Relaxed structures from a DFT study of an adatom of Mo on free-standing monolayer 2H-MoTe2

They can include metastable forms and reference structures, such as a clean host or a free molecule. Learned potentials proposed many of the starting structures, and made any amorphous part.

A slab (Mo37Te72, charge +1, net moment 5 μB), relaxed in rev-vdW-DF2:
109
Lattice="21.2289 0 0 -10.6145 18.3848 0 0 0 20" pbc="T T F"
Te 0.002 2.044 7.422
Te 3.536 2.047 7.398
Te 7.077 2.046 7.38
Te 10.618 2.047 7.398
Te 14.152 2.044 7.422
Te -1.764 5.094 7.414
Te 1.772 5.102 7.398
Te 5.309 5.108 7.379
Te 8.845 5.108 7.379
Te 12.382 5.102 7.397
Te 15.918 5.094 7.414
Te -3.537 8.156 7.397
Te 0.003 8.169 7.382
Te 3.542 8.169 7.381
Te 7.077 8.17 7.379
Te 10.612 8.169 7.38
Te 14.151 8.169 7.382
Te -5.308 11.234 7.382
Te -1.766 11.234 7.382
Te 1.773 11.234 7.382
Te 5.313 11.236 7.397
Te 8.841 11.236 7.398
Te 12.381 11.234 7.382
Te -7.088 14.307 7.398
Te -3.537 14.301 7.382
Te 0.013 14.307 7.397
Te 3.552 14.301 7.413
Te 7.077 14.297 7.422
Te 10.602 14.301 7.413
Te -8.853 17.374 7.413
Te -5.307 17.367 7.382
Te -1.767 17.366 7.382
Te 1.779 17.374 7.413
Te 17.691 2.011 7.527
Te 5.335 17.379 7.527
Te 8.819 17.379 7.528
Mo 3.553 0.001 9.207
Mo 7.077 0.003 9.192
Mo 10.601 0.001 9.207
Mo 1.774 3.067 9.224
Mo 5.313 3.07 9.196
Mo 8.841 3.069 9.196
Mo 12.38 3.067 9.224
Mo 0.009 6.14 9.207
Mo 3.546 6.13 9.196
Mo 7.077 6.128 9.191
Mo 10.608 6.13 9.196
Mo 14.145 6.14 9.207
Mo 17.691 6.117 9.221
Mo -1.763 9.191 9.195
Mo 1.772 9.191 9.192
Mo 5.31 9.185 9.195
Mo 8.844 9.185 9.195
Mo 12.382 9.191 9.192
Mo 15.917 9.192 9.195
Mo 3.533 12.243 9.207
Mo 10.621 12.244 9.207
Mo -3.537 12.257 9.191
Mo 0.004 12.252 9.195
Mo 7.077 12.252 9.223
Mo 14.15 12.252 9.195
Mo -5.304 15.326 9.195
Mo -1.77 15.326 9.195
Mo 1.78 15.327 9.221
Mo 12.373 15.327 9.221
Mo 0.042 0.03 9.26
Mo 14.112 0.03 9.26
Mo -1.722 3.084 9.26
Mo 15.876 3.084 9.26
Mo 5.314 15.27 9.259
Mo 8.841 15.269 9.259
Mo 17.691 0 9.384
Te 3.562 2.048 11.017
Te 7.077 2.045 11.006
Te 10.592 2.048 11.017
Te 1.786 5.124 11.018
Te 5.314 5.11 11.007
Te 8.84 5.11 11.006
Te 12.368 5.124 11.018
Te -1.742 5.158 11.042
Te 15.896 5.158 11.042
Te -3.537 8.183 11.01
Te 0.007 8.186 11.012
Te 3.54 8.17 11.005
Te 7.077 8.164 11.007
Te 10.614 8.17 11.006
Te 14.146 8.186 11.012
Te -5.304 11.236 11.004
Te -1.77 11.236 11.004
Te 1.761 11.222 11.012
Te 5.301 11.212 11.017
Te 8.853 11.212 11.017
Te 12.394 11.222 11.012
Te -7.066 14.294 11.009
Te -3.538 14.297 11.004
Te -0.009 14.293 11.009
Te 3.508 14.251 11.042
Te 10.646 14.251 11.043
Te -8.788 17.361 11.042
Te -5.29 17.362 11.012
Te -1.784 17.362 11.012
Te 1.713 17.36 11.043
Te 0.04 2.065 11.072
Te 14.114 2.065 11.072
Te 17.692 2.208 11.095
Te 7.077 14.253 11.071
Te 5.165 17.28 11.095
Te 8.99 17.28 11.093
Mo 17.692 0 12.621

A slab (Mo37Te72, net moment 6 μB), relaxed in rev-vdW-DF2:
109
Lattice="21.2289 0 0 -10.6145 18.3848 0 0 0 20" pbc="T T F"
Te 0 2.022 7.337
Te 3.538 2.043 7.278
Te 7.072 2.042 7.263
Te 10.614 2.042 7.253
Te 14.156 2.043 7.263
Te 17.69 2.043 7.277
Te -1.77 5.095 7.277
Te 1.769 5.095 7.277
Te 5.305 5.103 7.263
Te 8.844 5.106 7.252
Te 12.384 5.106 7.252
Te 15.923 5.104 7.263
Te -3.538 8.17 7.256
Te 0 8.162 7.264
Te 3.537 8.169 7.256
Te 7.076 8.171 7.253
Te 10.614 8.171 7.251
Te 14.153 8.171 7.253
Te -5.308 11.236 7.256
Te -1.77 11.235 7.256
Te 1.77 11.235 7.256
Te 5.308 11.236 7.255
Te 8.847 11.238 7.263
Te 12.381 11.238 7.263
Te -7.087 14.304 7.277
Te -3.546 14.304 7.264
Te 0 14.3 7.256
Te 3.546 14.304 7.264
Te 7.087 14.304 7.277
Te 10.614 14.298 7.277
Te -8.864 17.374 7.338
Te -5.318 17.37 7.277
Te -1.771 17.363 7.256
Te 1.77 17.363 7.255
Te 5.316 17.37 7.277
Te 8.862 17.373 7.337
Mo 3.559 0.024 9.104
Mo 7.084 -0.001 9.073
Mo 10.614 0 9.064
Mo 14.144 -0.001 9.073
Mo 17.668 0.024 9.104
Mo 1.8 3.07 9.104
Mo 5.31 3.066 9.081
Mo 8.848 3.066 9.064
Mo 12.38 3.066 9.064
Mo 15.918 3.066 9.081
Mo 19.428 3.07 9.104
Mo -3.543 6.136 9.073
Mo 0 6.125 9.084
Mo 3.542 6.135 9.073
Mo 7.079 6.129 9.064
Mo 10.614 6.128 9.06
Mo 14.149 6.129 9.064
Mo -5.308 9.192 9.064
Mo -1.771 9.192 9.067
Mo 1.77 9.192 9.067
Mo 5.307 9.192 9.064
Mo 8.846 9.188 9.064
Mo 12.383 9.188 9.064
Mo -7.072 12.249 9.073
Mo 7.071 12.249 9.073
Mo -3.539 12.255 9.067
Mo 0 12.257 9.065
Mo 3.539 12.255 9.067
Mo 10.614 12.252 9.08
Mo -5.311 15.322 9.084
Mo -1.769 15.322 9.067
Mo 1.768 15.322 9.067
Mo 5.311 15.323 9.084
Mo 8.856 15.289 9.104
Mo 12.372 15.289 9.104
Mo -0.002 0 9.169
Te 7.088 2.046 10.881
Te 10.614 2.044 10.874
Te 14.14 2.046 10.881
Te 0 2.126 10.948
Te 3.565 2.058 10.923
Te 17.663 2.058 10.923
Te -1.783 5.132 10.897
Te 1.782 5.132 10.897
Te 5.316 5.116 10.881
Te 8.848 5.108 10.873
Te 12.38 5.109 10.873
Te 15.912 5.116 10.881
Te -3.541 8.179 10.879
Te 0 8.178 10.881
Te 3.541 8.178 10.879
Te 7.077 8.17 10.874
Te 10.614 8.167 10.873
Te 14.151 8.17 10.874
Te -5.302 11.228 10.88
Te -1.768 11.236 10.876
Te 1.768 11.236 10.876
Te 5.302 11.228 10.879
Te 8.842 11.222 10.881
Te 12.387 11.222 10.881
Te -7.062 14.275 10.897
Te -3.533 14.296 10.881
Te 0 14.298 10.876
Te 3.532 14.296 10.881
Te 7.062 14.275 10.897
Te 10.614 14.267 10.923
Te -8.774 17.322 10.948
Te 8.772 17.321 10.948
Te -5.28 17.362 10.897
Te -1.762 17.362 10.879
Te 1.76 17.362 10.88
Te 5.278 17.362 10.897
Mo -0.001 0 12.749

A slab (Mo37Te72, charge -1, net moment 5 μB), relaxed in rev-vdW-DF2:
109
Lattice="21.2289 0 0 -10.6145 18.3848 0 0 0 20" pbc="T T F"
Te 3.54 2.032 7.428
Te 7.072 2.039 7.43
Te 10.616 2.038 7.416
Te 14.161 2.04 7.431
Te 17.695 2.032 7.431
Te -1.77 5.102 7.425
Te 1.773 5.104 7.423
Te 5.308 5.094 7.424
Te 8.848 5.101 7.411
Te 12.386 5.101 7.411
Te 15.926 5.095 7.425
Te -3.536 8.174 7.407
Te 0.001 8.167 7.415
Te 3.54 8.174 7.405
Te 7.079 8.168 7.407
Te 10.617 8.166 7.4
Te 14.155 8.169 7.409
Te -5.301 11.237 7.402
Te -1.767 11.238 7.412
Te 1.769 11.238 7.411
Te 5.304 11.236 7.4
Te 8.853 11.237 7.415
Te 12.381 11.237 7.415
Te -7.085 14.309 7.438
Te -3.543 14.304 7.422
Te 0.001 14.3 7.416
Te 3.544 14.304 7.42
Te 7.086 14.308 7.434
Te 10.617 14.277 7.365
Te -5.317 17.368 7.439
Te -1.77 17.359 7.423
Te 1.772 17.36 7.422
Te 5.318 17.368 7.435
Te 0.002 2.02 7.511
Te -8.873 17.374 7.507
Te 8.873 17.371 7.508
Mo 10.616 -0.001 9.229
Mo 5.299 3.054 9.243
Mo 8.853 3.064 9.226
Mo 12.379 3.064 9.226
Mo 15.934 3.055 9.243
Mo -3.539 6.144 9.223
Mo 0.002 6.131 9.234
Mo 3.543 6.144 9.222
Mo 7.083 6.128 9.219
Mo 10.617 6.128 9.217
Mo 14.15 6.128 9.22
Mo -5.305 9.197 9.215
Mo -1.767 9.194 9.219
Mo 1.771 9.195 9.218
Mo 5.309 9.196 9.213
Mo 8.854 9.183 9.213
Mo 12.379 9.183 9.214
Mo -7.065 12.238 9.217
Mo 7.067 12.238 9.214
Mo -3.538 12.254 9.222
Mo 0.002 12.257 9.222
Mo 3.54 12.254 9.22
Mo 10.618 12.283 9.227
Mo -5.296 15.327 9.243
Mo -1.767 15.313 9.23
Mo 1.768 15.313 9.229
Mo 5.297 15.327 9.24
Mo 8.922 15.253 9.23
Mo 12.307 15.259 9.232
Mo -3.53 18.38 9.237
Mo 3.533 18.378 9.236
Mo 0 0 9.337
Mo 3.563 0.026 9.264
Mo 17.664 0.022 9.265
Mo 1.825 3.087 9.252
Mo 19.412 3.087 9.255
Te 7.086 2.044 11.041
Te 10.616 2.041 11.038
Te 14.147 2.043 11.039
Te -1.785 5.146 11.048
Te 1.79 5.146 11.046
Te 5.313 5.114 11.031
Te 8.85 5.11 11.03
Te 12.383 5.11 11.03
Te 15.92 5.115 11.032
Te -3.541 8.184 11.03
Te 0.002 8.182 11.032
Te 3.545 8.184 11.028
Te 7.08 8.174 11.022
Te 10.616 8.169 11.028
Te 14.153 8.174 11.023
Te -5.304 11.231 11.033
Te -1.767 11.235 11.03
Te 1.77 11.235 11.029
Te 5.307 11.23 11.03
Te 8.847 11.229 11.02
Te 12.385 11.229 11.023
Te -7.086 14.275 11.021
Te -3.533 14.289 11.042
Te 0.002 14.292 11.039
Te 3.535 14.289 11.04
Te 7.085 14.273 11.019
Te -1.761 17.356 11.041
Te 1.763 17.356 11.04
Te 3.55 2.046 11.086
Te 17.683 2.045 11.085
Te 0.006 2.197 11.099
Te 10.615 14.275 11.112
Te 8.764 17.278 11.145
Te -5.282 17.36 11.06
Te 5.282 17.357 11.061
Te -8.77 17.288 11.151
Mo -0.01 0.031 12.635
